Relaxed structures from a DFT study of a 5-layer stack of MoS2 in AbA BaB AcA BaB AbA stacking; sites lettered from the bottom, anions in capitals

They can include metastable forms, forms that only their symmetry keeps from distorting, and reference structures, such as a clean host or a free molecule. Many lattices were held, and may come from another functional.

A free-standing sheet (5 Mo and 10 S atoms), relaxed in r2SCAN+rVV10:
15
Lattice="2.7463 -1.5856 0 2.7463 1.5856 0 0 0 43" pbc="T T F"
S 0 0 7.496
Mo 1.831 0 9.055
S 0 0 10.614
S 1.831 0 13.734
Mo 0 0 15.293
S 1.831 0 16.851
S 0 0 19.942
Mo 3.662 0 21.5
S 0 0 23.058
S 1.831 0 26.149
Mo 0 0 27.707
S 1.831 0 29.266
S 0 0 32.386
Mo 1.831 0 33.945
S 0 0 35.504

A free-standing sheet (5 Mo and 10 S atoms), relaxed in rev-vdW-DF2:
15
Lattice="2.7394 -1.5816 0 2.7394 1.5816 0 0 0 43" pbc="T T F"
S 0 0 7.582
Mo 1.826 0 9.153
S 0 0 10.726
S 1.826 0 13.768
Mo 0 0 15.34
S 1.826 0 16.912
S 0 0 19.928
Mo 3.653 0 21.5
S 0 0 23.072
S 1.826 0 26.088
Mo 0 0 27.66
S 1.826 0 29.232
S 0 0 32.274
Mo 1.826 0 33.847
S 0 0 35.418

A free-standing sheet (5 Mo and 10 S atoms), relaxed in optB86b-vdW:
15
Lattice="2.7376 -1.5805 0 2.7376 1.5805 0 0 0 43" pbc="T T F"
S 0 0 7.54
Mo 1.825 0 9.111
S 0 0 10.684
S 1.825 0 13.744
Mo 0 0 15.317
S 1.825 0 16.89
S 0 0 19.928
Mo 3.65 0 21.5
S 0 0 23.072
S 1.825 0 26.11
Mo 0 0 27.683
S 1.825 0 29.256
S 0 0 32.316
Mo 1.825 0 33.889
S 0 0 35.46

A free-standing sheet (5 Mo and 10 S atoms), relaxed in LDA:
15
Lattice="2.7023 -1.5602 0 2.7023 1.5602 0 0 0 43" pbc="T T F"
S 0 0 7.885
Mo 1.802 0 9.442
S 0 0 11.001
S 1.802 0 13.928
Mo 0 0 15.486
S 1.802 0 17.045
S 0 0 19.942
Mo 3.603 0 21.5
S 0 0 23.058
S 1.802 0 25.955
Mo 0 0 27.514
S 1.802 0 29.072
S 0 0 31.999
Mo 1.802 0 33.558
S 0 0 35.115
